Relaxed structures: F-43m CdTe(110) on Fm-3m CaF2(110)

3 cells of CdTe(110) on 4 of CaF2(110), with [1-1-2] along [1-10]; the film is strained by −4.0% and −4.0% in the plane and +4.2% along its normal. The learned potential PET-MAD placed the film on the substrate, for up to three pairs of terminations. DFT then relaxed up to 6 Å on each side of the interface, with the rest of the substrate held and the rest of the film rigid, and the same atoms of each slab alone.

The interface (40 Ca, 30 Cd, 80 F and 30 Te atoms), relaxed in r2SCAN+rVV10:
180
Lattice="7.6747 0 0 0 10.8537 0 0 0 56" pbc="T T F"
F 0.003 1.426 6.914
F 3.84 1.426 6.914
F 0.003 4 6.922
F 3.841 4 6.922
F 0.003 6.853 6.914
F 3.84 6.853 6.914
F 0.003 9.427 6.922
F 3.841 9.427 6.922
Ca 1.921 2.713 7.102
Ca 5.759 2.713 7.102
Ca 1.921 8.14 7.102
Ca 5.759 8.14 7.102
Ca 0.001 0 8.773
Ca 3.839 0 8.773
Ca 0.001 5.427 8.773
Ca 3.839 5.427 8.773
F 1.921 1.349 8.876
F 5.758 1.349 8.876
F 1.921 4.078 8.878
F 5.758 4.078 8.878
F 1.921 6.775 8.876
F 5.758 6.775 8.876
F 1.921 9.505 8.878
F 5.758 9.505 8.878
F 0.001 1.355 10.76
F 3.839 1.355 10.76
Ca 1.919 2.713 10.796
Ca 5.757 2.713 10.796
F 0.001 4.071 10.761
F 3.839 4.071 10.761
F 0.001 6.782 10.76
F 3.839 6.782 10.76
Ca 1.919 8.14 10.796
Ca 5.757 8.14 10.796
F 0.001 9.498 10.761
F 3.839 9.498 10.761
Ca 0 0 12.69
Ca 3.837 0 12.69
F 1.919 1.357 12.69
F 5.756 1.357 12.69
F 1.919 4.07 12.69
F 5.756 4.07 12.69
Ca 0 5.427 12.69
Ca 3.837 5.427 12.69
F 1.919 6.784 12.69
F 5.756 6.784 12.69
F 1.919 9.497 12.69
F 5.756 9.497 12.69
F 0 1.357 14.608
F 3.837 1.357 14.608
Ca 1.919 2.713 14.608
Ca 5.756 2.713 14.608
F 0 4.07 14.608
F 3.837 4.07 14.608
F 0 6.784 14.608
F 3.837 6.784 14.608
Ca 1.919 8.14 14.608
Ca 5.756 8.14 14.608
F 0 9.497 14.608
F 3.837 9.497 14.608
Ca 0 0 16.527
Ca 3.837 0 16.527
F 1.919 1.357 16.527
F 5.756 1.357 16.527
F 1.919 4.07 16.527
F 5.756 4.07 16.527
Ca 0 5.427 16.527
Ca 3.837 5.427 16.527
F 1.919 6.784 16.527
F 5.756 6.784 16.527
F 1.919 9.497 16.527
F 5.756 9.497 16.527
F 0 1.357 18.446
F 3.837 1.357 18.446
Ca 1.919 2.713 18.446
Ca 5.756 2.713 18.446
F 0 4.07 18.446
F 3.837 4.07 18.446
F 0 6.784 18.446
F 3.837 6.784 18.446
Ca 1.919 8.14 18.446
Ca 5.756 8.14 18.446
F 0 9.497 18.446
F 3.837 9.497 18.446
F 1.922 1.329 20.329
F 5.75 1.365 20.333
F 1.915 4.064 20.319
F 1.918 9.496 20.35
Ca 3.854 10.841 20.33
Ca 7.656 10.841 20.319
Ca 3.834 5.447 20.373
Ca 0.006 5.45 20.391
F 1.914 6.787 20.389
F 5.76 6.785 20.353
F 5.755 9.492 20.359
F 5.764 4.08 20.454
F 3.87 1.391 22.213
F 7.639 1.388 22.181
Ca 1.917 2.646 22.188
F 7.671 9.524 22.24
Ca 5.761 2.738 22.348
F 3.887 6.822 22.255
F 7.617 6.816 22.296
Ca 1.918 8.18 22.329
F 3.839 9.528 22.25
F 0.223 4.127 22.419
F 3.642 4.11 22.374
Ca 5.753 8.182 22.376
F 5.764 4.289 23.931
Ca 0 0.052 24.027
F 1.928 6.707 24.04
Ca 3.842 0.068 24.067
F 1.877 1.432 24.065
Ca 3.862 5.529 24.132
F 1.921 9.643 24.132
F 5.782 1.385 24.195
Ca 7.65 5.541 24.208
F 5.753 9.647 24.17
F 5.729 6.854 24.314
F 1.995 4.43 25.238
Te 0.308 8.19 26.956
Te 2.855 0.968 27.101
Te 5.416 4.562 27.076
Cd 2.71 3.741 27.239
Cd 5.549 7.22 27.756
Cd 0.474 10.747 27.921
Cd 1.244 7.455 29.522
Cd 3.857 0.272 29.584
Cd 6.425 3.942 29.582
Te 1.455 4.666 29.584
Te 6.511 1.125 29.713
Te 3.925 8.325 29.685
Cd 0.067 0.22 32.028
Te 2.719 1.057 32.026
Cd 2.625 3.838 32.028
Te 5.277 4.675 32.026
Cd 5.183 7.455 32.028
Te 0.16 8.292 32.026
Cd 3.904 0.22 34.433
Te 6.556 1.057 34.432
Cd 6.462 3.838 34.433
Te 1.44 4.675 34.432
Cd 1.346 7.455 34.433
Te 3.998 8.292 34.432
Cd 0.067 0.22 36.839
Te 2.719 1.057 36.837
Cd 2.625 3.838 36.839
Te 5.277 4.675 36.837
Cd 5.183 7.455 36.839
Te 0.16 8.292 36.837
Cd 3.904 0.22 39.244
Te 6.556 1.057 39.243
Cd 6.462 3.838 39.244
Te 1.44 4.675 39.243
Cd 1.346 7.455 39.244
Te 3.998 8.292 39.243
Cd 0.067 0.22 41.65
Te 2.719 1.057 41.648
Cd 2.625 3.838 41.65
Te 5.277 4.675 41.648
Cd 5.183 7.455 41.65
Te 0.16 8.292 41.648
Cd 3.904 0.22 44.055
Te 6.556 1.057 44.054
Cd 6.462 3.838 44.055
Te 1.44 4.675 44.054
Cd 1.346 7.455 44.055
Te 3.998 8.292 44.054
Te 2.656 1.099 46.381
Te 5.214 4.717 46.381
Te 0.098 8.335 46.381
Cd 7.657 0.278 46.556
Cd 2.54 3.896 46.556
Cd 5.099 7.514 46.556
Cd 6.868 3.561 48.249
Cd 1.751 7.179 48.249
Cd 4.309 10.796 48.249
Te 6.716 0.954 49.104
Te 1.599 4.572 49.104
Te 4.157 8.189 49.104

The strained slab of F-43m CdTe(110) alone (30 Cd and 30 Te atoms), relaxed in r2SCAN+rVV10:
60
Lattice="7.6747 0 0 0 10.8537 0 0 0 35.84" pbc="T T F"
Te 2.865 0.942 6.855
Te 5.423 4.562 6.855
Te 0.307 8.177 6.855
Cd 3.018 3.549 7.715
Cd 5.574 7.167 7.714
Cd 0.459 10.784 7.715
Cd 3.807 0.266 9.402
Cd 6.366 3.887 9.402
Cd 1.249 7.501 9.402
Te 6.483 1.087 9.58
Te 1.367 4.706 9.58
Te 3.924 8.321 9.58
Cd 0.058 0.206 11.909
Te 2.71 1.043 11.907
Cd 2.616 3.824 11.909
Te 5.269 4.661 11.907
Cd 5.175 7.442 11.909
Te 0.152 8.279 11.907
Cd 3.896 0.206 14.314
Te 6.548 1.043 14.313
Cd 6.454 3.824 14.314
Te 1.431 4.661 14.313
Cd 1.337 7.442 14.314
Te 3.989 8.279 14.313
Cd 0.058 0.206 16.72
Te 2.71 1.043 16.718
Cd 2.616 3.824 16.72
Te 5.269 4.661 16.718
Cd 5.175 7.442 16.72
Te 0.152 8.279 16.718
Cd 3.896 0.206 19.125
Te 6.548 1.043 19.124
Cd 6.454 3.824 19.125
Te 1.431 4.661 19.124
Cd 1.337 7.442 19.125
Te 3.989 8.279 19.124
Cd 0.058 0.206 21.531
Te 2.71 1.043 21.529
Cd 2.616 3.824 21.531
Te 5.269 4.661 21.529
Cd 5.175 7.442 21.531
Te 0.152 8.279 21.529
Cd 3.896 0.206 23.936
Te 6.548 1.043 23.935
Cd 6.454 3.824 23.936
Te 1.431 4.661 23.935
Cd 1.337 7.442 23.936
Te 3.989 8.279 23.935
Te 2.647 1.086 26.262
Te 5.206 4.704 26.262
Te 0.089 8.322 26.262
Cd 7.649 0.265 26.437
Cd 2.532 3.883 26.437
Cd 5.09 7.501 26.437
Cd 6.859 3.547 28.13
Cd 1.743 7.165 28.13
Cd 4.301 10.783 28.13
Te 6.707 0.94 28.985
Te 1.591 4.558 28.985
Te 4.149 8.176 28.985
